Relaxed structures from a DFT study of P on Si's site at the Si core of the basal 30° Shockley partial in SiC (P63mc)

They can include metastable forms and reference structures, such as a clean host or a free molecule. Learned potentials proposed many of the starting structures, and made any amorphous part.

The defect in the perfect supercell (C448PSi447), relaxed in r2SCAN:
896
Lattice="18.6574 -20.1532 -1.5388 18.6574 20.1532 1.5388 0 0 12.3107" pbc="T T T"
Si 17.76 -17.64 0.015
C 17.771 -15.753 -0.009
Si 15.989 -15.117 -0.003
Si 21.322 -15.117 -0.002
C 15.994 -13.231 0
C 21.321 -13.231 -0.002
Si 14.215 -12.597 0
Si 19.546 -12.596 0
Si 24.878 -12.595 -0.001
C 14.217 -10.703 0.001
C 19.547 -10.704 0.001
C 24.877 -10.702 0.001
Si 10.662 -10.077 0.001
Si 15.993 -10.078 0.001
Si 21.323 -10.078 0.001
Si 26.654 -10.077 0.001
C 10.661 -8.189 0
C 15.992 -8.19 0
C 21.323 -8.19 0
C 26.654 -8.189 0
Si 7.108 -7.558 0
Si 12.438 -7.558 0
Si 17.769 -7.558 0
Si 23.1 -7.558 0
Si 28.43 -7.558 0
C 7.106 -5.663 -0.002
C 12.437 -5.664 -0.001
C 17.768 -5.664 -0.001
C 23.099 -5.664 -0.001
C 28.43 -5.663 -0.001
Si 5.33 -5.04 -0.002
Si 10.661 -5.04 -0.001
Si 15.991 -5.04 -0.001
Si 21.322 -5.04 -0.001
Si 26.653 -5.04 -0.001
Si 31.982 -5.041 -0.001
C 10.66 -3.151 -0.001
C 15.992 -3.151 0
C 21.323 -3.151 0
C 26.654 -3.151 0.001
C 31.986 -3.15 0.001
C 5.329 -3.15 -0.001
Si 3.557 -2.52 0
Si 8.885 -2.52 0
Si 14.215 -2.52 0
Si 19.546 -2.52 0
Si 24.877 -2.52 0.001
Si 30.207 -2.52 0.001
C 3.557 -0.624 0.003
C 8.884 -0.625 0.001
C 14.215 -0.625 0.001
C 19.547 -0.625 0.001
C 24.879 -0.625 0.002
C 30.213 -0.625 0.003
C 35.603 -0.604 0.004
P 0.002 0.002 0.003
Si 5.34 0.001 0.001
Si 10.662 -0.001 0
Si 15.993 -0.001 0
Si 21.324 -0.001 0.001
Si 26.655 -0.001 0.002
Si 31.986 0.002 0.003
Si 18.645 -20.143 1.548
C 18.658 -18.265 1.54
Si 20.437 -17.632 1.542
C 15.103 -15.74 1.536
C 20.433 -15.742 1.536
Si 18.658 -15.117 1.537
C 13.327 -13.227 1.539
C 18.656 -13.231 1.537
C 23.988 -13.227 1.537
Si 16.88 -12.596 1.539
Si 22.212 -12.596 1.538
C 11.551 -10.702 1.54
C 16.881 -10.703 1.54
C 22.212 -10.703 1.539
Si 13.327 -10.078 1.54
Si 18.658 -10.078 1.54
Si 23.989 -10.077 1.539
C 7.996 -8.189 1.539
C 13.327 -8.19 1.539
C 18.658 -8.19 1.539
C 23.988 -8.189 1.539
C 29.319 -8.189 1.539
Si 9.773 -7.558 1.539
Si 15.104 -7.558 1.539
Si 20.434 -7.558 1.539
Si 25.765 -7.558 1.539
C 9.771 -5.663 1.537
C 15.103 -5.664 1.538
C 20.434 -5.664 1.538
C 25.765 -5.664 1.538
C 31.096 -5.663 1.538
Si 7.995 -5.04 1.537
Si 13.326 -5.04 1.538
Si 18.657 -5.04 1.538
Si 23.988 -5.04 1.538
Si 29.318 -5.04 1.538
C 7.995 -3.151 1.538
C 13.326 -3.151 1.538
C 18.657 -3.151 1.539
C 23.989 -3.151 1.539
C 29.32 -3.151 1.54
Si 6.22 -2.52 1.539
Si 11.55 -2.52 1.538
Si 16.881 -2.52 1.539
Si 22.212 -2.52 1.539
Si 27.542 -2.52 1.54
Si 32.872 -2.521 1.538
C 0.859 -0.605 1.49
C 6.218 -0.625 1.54
C 11.55 -0.625 1.539
C 16.881 -0.625 1.54
C 22.213 -0.625 1.54
C 27.545 -0.625 1.541
C 32.888 -0.625 1.535
Si 2.678 0.01 1.531
Si 7.998 0 1.54
Si 13.327 -0.001 1.539
Si 18.658 -0.001 1.54
Si 23.989 -0.001 1.54
Si 29.32 0 1.541
C 2.666 1.888 1.539
C 7.996 1.887 1.538
C 13.327 1.887 1.538
C 18.658 1.887 1.539
C 23.988 1.887 1.54
C 29.32 1.888 1.54
C 34.649 1.888 1.54
Si 4.449 2.522 1.538
Si 9.774 2.519 1.538
Si 15.104 2.518 1.538
Si 20.434 2.518 1.539
Si 25.765 2.519 1.54
Si 31.093 2.52 1.541
C 4.44 4.413 1.535
C 9.772 4.413 1.537
C 15.103 4.413 1.538
C 20.434 4.413 1.538
C 25.764 4.413 1.538
C 31.095 4.413 1.537
Si 7.996 5.038 1.537
Si 13.326 5.037 1.538
Si 18.657 5.036 1.538
Si 23.987 5.037 1.538
Si 29.317 5.038 1.538
C 7.996 6.926 1.538
C 13.327 6.926 1.538
C 18.657 6.926 1.539
C 23.988 6.926 1.539
C 29.319 6.926 1.539
Si 11.55 7.557 1.538
Si 16.881 7.556 1.539
Si 22.211 7.556 1.539
Si 27.541 7.557 1.539
C 11.551 9.452 1.54
C 16.881 9.452 1.54
C 22.212 9.452 1.54
C 27.542 9.452 1.54
Si 13.328 10.075 1.54
Si 18.658 10.074 1.54
Si 23.989 10.075 1.54
C 13.327 11.965 1.539
C 18.658 11.965 1.539
C 23.988 11.965 1.539
Si 15.103 12.594 1.539
Si 20.435 12.591 1.538
C 15.104 14.491 1.537
C 20.434 14.489 1.537
Si 18.657 15.099 1.537
C 18.658 16.994 1.539
Si 16.89 17.618 1.54
Si 34.653 0.01 1.557
Si 17.766 -17.631 3.082
C 17.768 -15.74 3.074
Si 15.99 -15.114 3.076
Si 21.324 -15.114 3.076
C 15.992 -13.228 3.078
C 21.322 -13.228 3.076
Si 14.214 -12.595 3.078
Si 19.546 -12.596 3.077
Si 24.877 -12.595 3.077
C 14.216 -10.702 3.079
C 19.546 -10.703 3.078
C 24.877 -10.702 3.078
Si 10.662 -10.077 3.079
Si 15.992 -10.077 3.079
Si 21.323 -10.078 3.078
Si 26.654 -10.077 3.078
C 10.661 -8.189 3.078
C 15.992 -8.19 3.078
C 21.323 -8.19 3.078
C 26.654 -8.189 3.078
Si 7.108 -7.558 3.077
Si 12.438 -7.558 3.077
Si 17.769 -7.558 3.078
Si 23.1 -7.558 3.078
Si 28.43 -7.558 3.078
C 7.106 -5.663 3.076
C 12.437 -5.664 3.076
C 17.768 -5.664 3.076
C 23.099 -5.664 3.077
C 28.43 -5.663 3.077
Si 5.33 -5.04 3.076
Si 10.661 -5.04 3.076
Si 15.991 -5.04 3.077
Si 21.322 -5.04 3.077
Si 26.653 -5.04 3.077
Si 31.983 -5.04 3.076
C 10.66 -3.151 3.077
C 15.992 -3.151 3.077
C 21.323 -3.151 3.078
C 26.654 -3.151 3.078
C 5.328 -3.15 3.076
C 31.987 -3.149 3.077
Si 3.553 -2.522 3.079
Si 8.885 -2.52 3.077
Si 14.215 -2.52 3.078
Si 19.546 -2.52 3.078
Si 24.877 -2.52 3.078
Si 30.208 -2.52 3.078
C 3.54 -0.626 3.074
C 8.884 -0.625 3.079
C 14.215 -0.625 3.078
C 19.547 -0.625 3.079
C 24.879 -0.625 3.079
C 30.214 -0.625 3.078
C 35.539 -0.624 3.084
Si 5.33 0 3.076
Si 10.662 -0.001 3.078
Si 15.993 -0.001 3.078
Si 21.324 -0.001 3.079
Si 26.655 -0.001 3.079
Si 31.989 0.001 3.08
C 5.329 1.887 3.076
C 10.661 1.887 3.077
C 15.992 1.887 3.078
C 21.323 1.887 3.078
C 26.654 1.888 3.079
C 31.985 1.888 3.079
Si 7.109 2.519 3.076
Si 12.439 2.518 3.077
Si 17.769 2.518 3.078
Si 23.1 2.518 3.078
Si 28.43 2.519 3.079
Si 33.757 2.522 3.083
C 7.106 4.413 3.075
C 12.437 4.413 3.076
C 17.768 4.413 3.077
C 23.099 4.413 3.077
C 28.43 4.413 3.077
Si 5.331 5.039 3.075
Si 10.661 5.037 3.076
Si 15.992 5.037 3.077
Si 21.322 5.037 3.077
Si 26.652 5.037 3.077
Si 31.982 5.039 3.076
C 10.661 6.926 3.077
C 15.992 6.926 3.078
C 21.323 6.926 3.078
C 26.653 6.926 3.078
Si 8.885 7.557 3.077
Si 14.215 7.557 3.078
Si 19.546 7.556 3.078
Si 24.876 7.557 3.078
Si 30.206 7.558 3.078
C 8.886 9.452 3.079
C 14.216 9.452 3.079
C 19.547 9.452 3.079
C 24.877 9.452 3.079
Si 10.662 10.075 3.079
Si 15.993 10.074 3.079
Si 21.324 10.074 3.079
Si 26.654 10.075 3.079
C 15.992 11.965 3.078
C 21.323 11.964 3.078
Si 12.438 12.595 3.078
Si 17.769 12.591 3.078
Si 23.1 12.594 3.078
C 17.768 14.49 3.076
C 23.097 14.492 3.076
Si 15.992 15.112 3.075
Si 21.322 15.111 3.076
C 15.996 17.009 3.076
C 21.318 17.009 3.076
Si 19.542 17.618 3.071
C 18.659 -18.266 4.617
Si 20.436 -17.632 4.616
C 15.103 -15.74 4.614
C 20.433 -15.74 4.613
Si 18.657 -15.113 4.614
C 13.326 -13.227 4.617
C 18.657 -13.228 4.616
C 23.988 -13.227 4.615
Si 16.88 -12.595 4.617
Si 22.212 -12.595 4.616
C 11.55 -10.702 4.618
C 16.881 -10.702 4.618
C 22.212 -10.702 4.617
Si 13.327 -10.077 4.617
Si 18.658 -10.078 4.617
Si 23.989 -10.077 4.617
C 7.996 -8.189 4.616
C 13.327 -8.189 4.617
C 18.658 -8.19 4.617
C 23.988 -8.189 4.617
C 29.319 -8.188 4.617
Si 9.773 -7.558 4.616
Si 15.104 -7.558 4.616
Si 20.434 -7.558 4.616
Si 25.765 -7.558 4.617
C 9.771 -5.663 4.615
C 15.103 -5.664 4.615
C 20.434 -5.664 4.615
C 25.765 -5.663 4.616
C 31.096 -5.662 4.615
Si 7.995 -5.04 4.615
Si 13.326 -5.04 4.615
Si 18.657 -5.04 4.616
Si 23.988 -5.039 4.616
Si 29.318 -5.039 4.616
C 7.994 -3.15 4.615
C 13.326 -3.151 4.616
C 18.657 -3.151 4.616
C 23.989 -3.151 4.617
C 29.321 -3.15 4.617
Si 6.218 -2.52 4.616
Si 11.549 -2.52 4.616
Si 16.881 -2.52 4.616
Si 22.212 -2.52 4.617
Si 27.543 -2.519 4.617
Si 32.872 -2.52 4.618
C 0.89 -0.626 4.61
C 6.213 -0.625 4.616
C 11.549 -0.625 4.617
C 16.881 -0.625 4.617
C 22.213 -0.625 4.618
C 27.546 -0.625 4.618
C 32.876 -0.625 4.62
Si 2.666 0.002 4.619
Si 7.995 -0.001 4.616
Si 13.327 -0.001 4.617
Si 18.658 -0.001 4.617
Si 23.99 -0.001 4.618
Si 29.321 0 4.618
Si 34.647 0.002 4.625
C 2.666 1.888 4.616
C 7.995 1.887 4.615
C 13.326 1.887 4.616
C 18.658 1.887 4.617
C 23.989 1.887 4.618
C 29.32 1.888 4.618
C 34.65 1.888 4.618
Si 4.444 2.521 4.616
Si 9.773 2.519 4.615
Si 15.104 2.518 4.616
Si 20.434 2.518 4.617
Si 25.765 2.518 4.618
Si 31.094 2.519 4.618
C 4.441 4.413 4.613
C 9.771 4.413 4.614
C 15.103 4.413 4.615
C 20.434 4.413 4.616
C 25.765 4.413 4.616
C 31.095 4.413 4.615
Si 7.996 5.038 4.614
Si 13.326 5.037 4.615
Si 18.657 5.037 4.616
Si 23.987 5.037 4.616
Si 29.317 5.038 4.616
C 7.996 6.926 4.615
C 13.327 6.926 4.616
C 18.657 6.926 4.617
C 23.988 6.926 4.617
C 29.319 6.926 4.617
Si 11.55 7.557 4.616
Si 16.881 7.556 4.617
Si 22.211 7.556 4.617
Si 27.541 7.557 4.617
C 11.551 9.452 4.617
C 16.881 9.452 4.618
C 22.212 9.452 4.618
C 27.542 9.452 4.618
Si 13.328 10.075 4.617
Si 18.658 10.074 4.618
Si 23.989 10.075 4.617
C 13.328 11.965 4.617
C 18.658 11.965 4.617
C 23.988 11.965 4.616
Si 15.104 12.595 4.616
Si 20.434 12.593 4.616
C 15.104 14.493 4.614
C 20.433 14.491 4.614
Si 18.657 15.111 4.614
C 18.658 17.009 4.613
Si 16.879 17.633 4.62
Si 17.766 -17.631 6.151
C 17.768 -15.74 6.152
Si 15.99 -15.113 6.153
Si 21.324 -15.114 6.151
C 15.992 -13.227 6.155
C 21.322 -13.228 6.155
Si 14.214 -12.595 6.155
Si 19.546 -12.596 6.155
Si 24.877 -12.595 6.154
C 14.216 -10.702 6.156
C 19.546 -10.703 6.157
C 24.877 -10.702 6.156
Si 10.662 -10.077 6.156
Si 15.992 -10.077 6.156
Si 21.323 -10.078 6.156
Si 26.655 -10.077 6.156
C 10.661 -8.189 6.155
C 15.992 -8.19 6.155
C 21.323 -8.19 6.155
C 26.654 -8.189 6.156
Si 7.108 -7.559 6.155
Si 12.438 -7.558 6.155
Si 17.769 -7.558 6.155
Si 23.1 -7.558 6.155
Si 28.431 -7.558 6.155
C 7.106 -5.663 6.154
C 12.437 -5.663 6.154
C 17.768 -5.664 6.154
C 23.099 -5.664 6.154
C 28.431 -5.663 6.154
Si 5.33 -5.041 6.154
Si 10.66 -5.04 6.154
Si 15.991 -5.04 6.154
Si 21.322 -5.04 6.154
Si 26.653 -5.039 6.155
Si 31.983 -5.04 6.155
C 5.329 -3.151 6.155
C 10.66 -3.151 6.155
C 15.992 -3.151 6.155
C 21.323 -3.151 6.155
C 26.655 -3.151 6.156
C 31.986 -3.15 6.156
Si 3.555 -2.521 6.155
Si 8.884 -2.52 6.155
Si 14.215 -2.52 6.155
Si 19.546 -2.52 6.155
Si 24.877 -2.52 6.156
Si 30.207 -2.519 6.157
C 3.551 -0.625 6.158
C 8.881 -0.625 6.156
C 14.215 -0.625 6.156
C 19.547 -0.625 6.156
C 24.88 -0.625 6.157
C 30.21 -0.625 6.158
C 35.541 -0.625 6.159
Si -0.001 0.001 6.158
Si 5.33 0 6.156
Si 10.661 -0.001 6.156
Si 15.993 -0.001 6.156
Si 21.324 -0.001 6.156
Si 26.656 -0.001 6.157
Si 31.984 0 6.158
C 5.33 1.888 6.154
C 10.661 1.887 6.155
C 15.992 1.887 6.155
C 21.323 1.887 6.156
C 26.654 1.887 6.157
C 31.985 1.888 6.157
Si 7.109 2.519 6.154
Si 12.438 2.518 6.155
Si 17.769 2.518 6.155
Si 23.1 2.518 6.156
Si 28.43 2.518 6.157
Si 33.758 2.521 6.156
C 7.106 4.413 6.153
C 12.437 4.413 6.154
C 17.768 4.413 6.154
C 23.099 4.413 6.155
C 28.43 4.413 6.155
Si 5.331 5.039 6.153
Si 10.661 5.037 6.154
Si 15.992 5.037 6.154
Si 21.322 5.037 6.155
Si 26.652 5.037 6.155
Si 31.982 5.039 6.154
C 10.661 6.926 6.155
C 15.992 6.926 6.155
C 21.323 6.926 6.155
C 26.653 6.926 6.156
Si 8.885 7.557 6.155
Si 14.215 7.557 6.155
Si 19.546 7.556 6.156
Si 24.876 7.557 6.156
Si 30.206 7.558 6.156
C 8.886 9.452 6.156
C 14.216 9.452 6.156
C 19.547 9.452 6.157
C 24.877 9.452 6.156
Si 10.662 10.076 6.156
Si 15.993 10.075 6.156
Si 21.323 10.075 6.156
Si 26.654 10.075 6.156
C 15.993 11.966 6.155
C 21.323 11.965 6.155
Si 12.438 12.595 6.155
Si 17.769 12.595 6.155
Si 23.1 12.594 6.155
C 17.769 14.493 6.153
C 23.098 14.49 6.153
Si 15.991 15.113 6.154
Si 21.323 15.111 6.154
C 15.993 17.004 6.156
C 21.322 17.002 6.155
Si 19.549 17.631 6.156
Si 18.645 -20.143 7.69
C 18.659 -18.265 7.693
Si 20.438 -17.632 7.689
C 15.103 -15.74 7.692
C 20.433 -15.742 7.69
Si 18.658 -15.117 7.691
C 13.327 -13.227 7.694
C 18.656 -13.231 7.695
C 23.988 -13.227 7.693
Si 16.88 -12.596 7.694
Si 22.212 -12.596 7.694
C 11.551 -10.702 7.695
C 16.881 -10.703 7.695
C 22.212 -10.703 7.696
Si 13.327 -10.078 7.695
Si 18.658 -10.078 7.695
Si 23.989 -10.077 7.695
C 7.996 -8.189 7.694
C 13.327 -8.189 7.694
C 18.658 -8.19 7.694
C 23.988 -8.189 7.694
C 29.319 -8.188 7.695
Si 9.773 -7.558 7.694
Si 15.104 -7.558 7.694
Si 20.434 -7.558 7.694
Si 25.765 -7.558 7.694
C 9.771 -5.663 7.693
C 15.103 -5.664 7.693
C 20.434 -5.664 7.693
C 25.765 -5.663 7.693
C 31.096 -5.662 7.693
Si 7.995 -5.04 7.693
Si 13.326 -5.04 7.693
Si 18.657 -5.04 7.693
Si 23.988 -5.039 7.693
Si 29.318 -5.04 7.694
C 7.994 -3.15 7.694
C 13.326 -3.151 7.694
C 18.657 -3.151 7.694
C 23.989 -3.151 7.695
C 29.321 -3.15 7.696
Si 6.219 -2.52 7.694
Si 11.549 -2.52 7.694
Si 16.881 -2.52 7.694
Si 22.212 -2.52 7.694
Si 27.543 -2.519 7.695
Si 32.872 -2.52 7.695
C 0.891 -0.625 7.708
C 6.214 -0.625 7.697
C 11.549 -0.625 7.694
C 16.881 -0.625 7.695
C 22.213 -0.625 7.695
C 27.546 -0.625 7.697
C 32.876 -0.625 7.698
Si 2.667 0.003 7.696
Si 7.995 0 7.695
Si 13.327 -0.001 7.694
Si 18.658 -0.001 7.695
Si 23.99 -0.001 7.696
Si 29.321 0 7.698
Si 34.647 0.002 7.692
C 2.666 1.888 7.694
C 7.995 1.887 7.693
C 13.326 1.887 7.694
C 18.658 1.887 7.694
C 23.989 1.887 7.695
C 29.32 1.887 7.696
C 34.65 1.888 7.695
Si 4.444 2.521 7.692
Si 9.773 2.519 7.693
Si 15.104 2.518 7.694
Si 20.434 2.518 7.694
Si 25.765 2.518 7.695
Si 31.094 2.519 7.695
C 4.441 4.413 7.691
C 9.771 4.413 7.692
C 15.103 4.413 7.693
C 20.434 4.413 7.693
C 25.765 4.413 7.694
C 31.095 4.413 7.693
Si 7.996 5.038 7.692
Si 13.326 5.037 7.693
Si 18.657 5.037 7.693
Si 23.987 5.037 7.694
Si 29.317 5.038 7.694
C 7.996 6.926 7.693
C 13.327 6.926 7.694
C 18.657 6.926 7.694
C 23.988 6.926 7.694
C 29.319 6.926 7.695
Si 11.55 7.557 7.694
Si 16.881 7.557 7.694
Si 22.211 7.556 7.694
Si 27.541 7.557 7.695
C 11.551 9.452 7.695
C 16.881 9.452 7.695
C 22.212 9.452 7.695
C 27.542 9.452 7.695
Si 13.328 10.075 7.695
Si 18.658 10.075 7.695
Si 23.989 10.075 7.695
C 13.328 11.965 7.695
C 18.658 11.966 7.694
C 23.988 11.964 7.694
Si 15.104 12.595 7.694
Si 20.435 12.594 7.694
C 15.104 14.491 7.693
C 20.433 14.49 7.692
Si 18.658 15.113 7.693
C 18.658 17.005 7.694
Si 16.881 17.633 7.695
Si 17.76 -17.639 9.218
C 17.771 -15.752 9.235
Si 15.989 -15.117 9.232
Si 21.322 -15.117 9.229
C 15.994 -13.231 9.233
C 21.321 -13.231 9.234
Si 14.215 -12.596 9.233
Si 19.546 -12.596 9.233
Si 24.878 -12.595 9.232
C 14.217 -10.703 9.234
C 19.547 -10.704 9.234
C 24.878 -10.702 9.234
Si 10.662 -10.077 9.234
Si 15.993 -10.078 9.234
Si 21.323 -10.078 9.234
Si 26.655 -10.077 9.234
C 10.661 -8.189 9.233
C 15.992 -8.19 9.233
C 21.323 -8.19 9.233
C 26.654 -8.189 9.233
Si 7.108 -7.558 9.233
Si 12.438 -7.558 9.233
Si 17.769 -7.558 9.233
Si 23.1 -7.558 9.233
Si 28.43 -7.558 9.233
C 7.105 -5.663 9.232
C 12.437 -5.664 9.232
C 17.768 -5.664 9.232
C 23.099 -5.664 9.232
C 28.43 -5.663 9.232
Si 5.33 -5.04 9.231
Si 10.661 -5.04 9.232
Si 15.991 -5.04 9.232
Si 21.322 -5.04 9.232
Si 26.653 -5.04 9.232
Si 31.983 -5.04 9.233
C 10.66 -3.151 9.232
C 15.992 -3.151 9.233
C 21.323 -3.151 9.233
C 26.654 -3.151 9.234
C 5.328 -3.15 9.233
C 31.987 -3.149 9.235
Si 3.553 -2.521 9.232
Si 8.885 -2.52 9.232
Si 14.215 -2.52 9.233
Si 19.546 -2.52 9.233
Si 24.877 -2.52 9.234
Si 30.208 -2.52 9.235
C 3.541 -0.625 9.242
C 8.884 -0.625 9.233
C 14.215 -0.625 9.233
C 19.547 -0.625 9.234
C 24.879 -0.625 9.235
C 30.215 -0.625 9.239
C 35.54 -0.623 9.235
Si 5.33 0 9.237
Si 10.662 -0.001 9.233
Si 15.993 -0.001 9.233
Si 21.324 -0.001 9.234
Si 26.655 -0.001 9.235
Si 31.989 0 9.237
C 5.33 1.887 9.232
C 10.661 1.887 9.232
C 15.992 1.887 9.233
C 21.323 1.887 9.233
C 26.654 1.888 9.235
C 31.986 1.888 9.236
Si 7.11 2.519 9.232
Si 12.439 2.518 9.232
Si 17.769 2.518 9.233
Si 23.1 2.518 9.234
Si 28.43 2.519 9.234
Si 33.757 2.522 9.229
C 7.106 4.413 9.231
C 12.437 4.413 9.231
C 17.768 4.413 9.232
C 23.099 4.413 9.232
C 28.43 4.413 9.232
Si 5.331 5.039 9.23
Si 10.661 5.037 9.231
Si 15.992 5.037 9.232
Si 21.322 5.037 9.232
Si 26.652 5.037 9.233
Si 31.982 5.039 9.232
C 10.661 6.926 9.232
C 15.992 6.926 9.233
C 21.323 6.926 9.233
C 26.653 6.926 9.233
Si 8.885 7.557 9.232
Si 14.215 7.557 9.233
Si 19.546 7.556 9.233
Si 24.876 7.557 9.233
Si 30.206 7.558 9.234
C 8.886 9.452 9.234
C 14.216 9.452 9.234
C 19.547 9.452 9.234
C 24.877 9.452 9.234
Si 10.662 10.076 9.234
Si 15.993 10.075 9.234
Si 21.323 10.075 9.234
Si 26.654 10.075 9.234
C 15.993 11.966 9.233
C 21.323 11.965 9.233
Si 12.438 12.595 9.233
Si 17.769 12.594 9.233
Si 23.1 12.594 9.233
C 17.769 14.493 9.232
C 23.098 14.49 9.231
Si 15.991 15.113 9.232
Si 21.323 15.111 9.23
C 15.993 17.004 9.234
C 21.322 17.002 9.233
Si 19.549 17.631 9.234
C 18.658 -18.329 10.772
Si 20.452 -17.64 10.77
C 20.425 -15.752 10.768
C 15.102 -15.742 10.769
Si 18.656 -15.115 10.769
C 13.327 -13.228 10.772
C 18.657 -13.231 10.771
C 23.988 -13.227 10.771
Si 16.88 -12.596 10.772
Si 22.212 -12.596 10.771
C 11.551 -10.702 10.773
C 16.882 -10.704 10.773
C 22.212 -10.703 10.773
Si 13.327 -10.078 10.773
Si 18.658 -10.078 10.773
Si 23.989 -10.077 10.773
C 7.996 -8.189 10.772
C 13.327 -8.19 10.772
C 18.658 -8.19 10.772
C 23.988 -8.19 10.772
C 29.319 -8.189 10.772
Si 9.773 -7.558 10.772
Si 15.104 -7.558 10.772
Si 20.434 -7.558 10.772
Si 25.765 -7.558 10.772
C 9.771 -5.663 10.77
C 15.103 -5.664 10.771
C 20.434 -5.664 10.771
C 25.765 -5.664 10.771
C 31.096 -5.663 10.771
Si 7.995 -5.04 10.77
Si 13.326 -5.04 10.771
Si 18.657 -5.04 10.771
Si 23.988 -5.04 10.771
Si 29.318 -5.04 10.771
C 7.995 -3.151 10.771
C 13.326 -3.151 10.771
C 18.657 -3.151 10.772
C 23.989 -3.151 10.772
C 29.32 -3.151 10.773
Si 6.22 -2.52 10.771
Si 11.55 -2.52 10.771
Si 16.881 -2.52 10.772
Si 22.212 -2.52 10.772
Si 27.542 -2.52 10.773
Si 32.872 -2.521 10.775
C 0.86 -0.604 10.828
C 6.218 -0.625 10.773
C 11.55 -0.625 10.772
C 16.881 -0.625 10.772
C 22.213 -0.625 10.773
C 27.545 -0.625 10.774
C 32.889 -0.625 10.784
Si 2.679 0.01 10.783
Si 7.998 0 10.772
Si 13.327 -0.001 10.772
Si 18.658 -0.001 10.773
Si 23.989 -0.001 10.773
Si 29.321 0 10.775
Si 34.653 0.01 10.76
C 2.667 1.888 10.771
C 7.996 1.888 10.771
C 13.327 1.887 10.771
C 18.658 1.887 10.772
C 23.988 1.887 10.773
C 29.32 1.888 10.774
C 34.649 1.888 10.773
Si 4.449 2.522 10.77
Si 9.774 2.519 10.771
Si 15.104 2.518 10.771
Si 20.434 2.518 10.772
Si 25.765 2.519 10.773
Si 31.093 2.52 10.773
C 4.44 4.413 10.769
C 9.772 4.413 10.77
C 15.103 4.413 10.771
C 20.434 4.413 10.771
C 25.764 4.413 10.771
C 31.095 4.413 10.77
Si 7.996 5.038 10.769
Si 13.326 5.037 10.77
Si 18.657 5.037 10.771
Si 23.987 5.037 10.771
Si 29.317 5.038 10.771
C 7.996 6.926 10.771
C 13.327 6.926 10.771
C 18.657 6.926 10.772
C 23.988 6.926 10.772
C 29.319 6.926 10.772
Si 11.55 7.557 10.771
Si 16.881 7.556 10.772
Si 22.211 7.556 10.772
Si 27.541 7.557 10.772
C 11.551 9.452 10.773
C 16.881 9.452 10.773
C 22.212 9.452 10.773
C 27.542 9.452 10.773
Si 13.328 10.075 10.773
Si 18.658 10.074 10.773
Si 23.989 10.075 10.773
C 13.328 11.965 10.772
C 18.658 11.965 10.772
C 23.988 11.965 10.772
Si 15.104 12.595 10.772
Si 20.434 12.593 10.771
C 15.104 14.492 10.771
C 20.433 14.491 10.77
Si 18.658 15.111 10.771
C 18.659 17.009 10.775
Si 16.88 17.633 10.771
C 5.332 1.888 12.31
C 10.661 1.887 12.31
C 15.992 1.887 12.31
C 21.323 1.887 12.311
C 26.654 1.888 12.312
C 31.985 1.888 12.313
Si 7.111 2.52 12.309
Si 12.439 2.518 12.31
Si 17.769 2.518 12.311
Si 23.1 2.518 12.311
Si 28.429 2.519 12.312
Si 33.755 2.521 12.311
C 7.106 4.413 12.308
C 12.437 4.413 12.309
C 17.768 4.413 12.31
C 23.099 4.413 12.31
C 28.43 4.413 12.31
Si 5.331 5.039 12.308
Si 10.661 5.037 12.309
Si 15.992 5.037 12.31
Si 21.322 5.037 12.31
Si 26.652 5.037 12.31
Si 31.98 5.039 12.309
C 10.662 6.926 12.31
C 15.992 6.926 12.31
C 21.323 6.926 12.311
C 26.653 6.926 12.311
Si 8.885 7.557 12.31
Si 14.215 7.557 12.31
Si 19.546 7.556 12.311
Si 24.876 7.557 12.311
Si 30.206 7.557 12.311
C 8.886 9.452 12.312
C 14.216 9.452 12.312
C 19.547 9.452 12.312
C 24.877 9.452 12.312
Si 10.662 10.075 12.312
Si 15.993 10.074 12.312
Si 21.324 10.074 12.311
Si 26.654 10.075 12.312
C 15.992 11.965 12.311
C 21.323 11.964 12.31
Si 12.438 12.595 12.311
Si 17.769 12.591 12.31
Si 23.1 12.594 12.31
C 17.768 14.489 12.308
C 23.097 14.492 12.309
Si 15.992 15.111 12.31
Si 21.321 15.111 12.309
C 15.996 17.009 12.314
C 21.318 17.009 12.312
Si 19.542 17.618 12.319
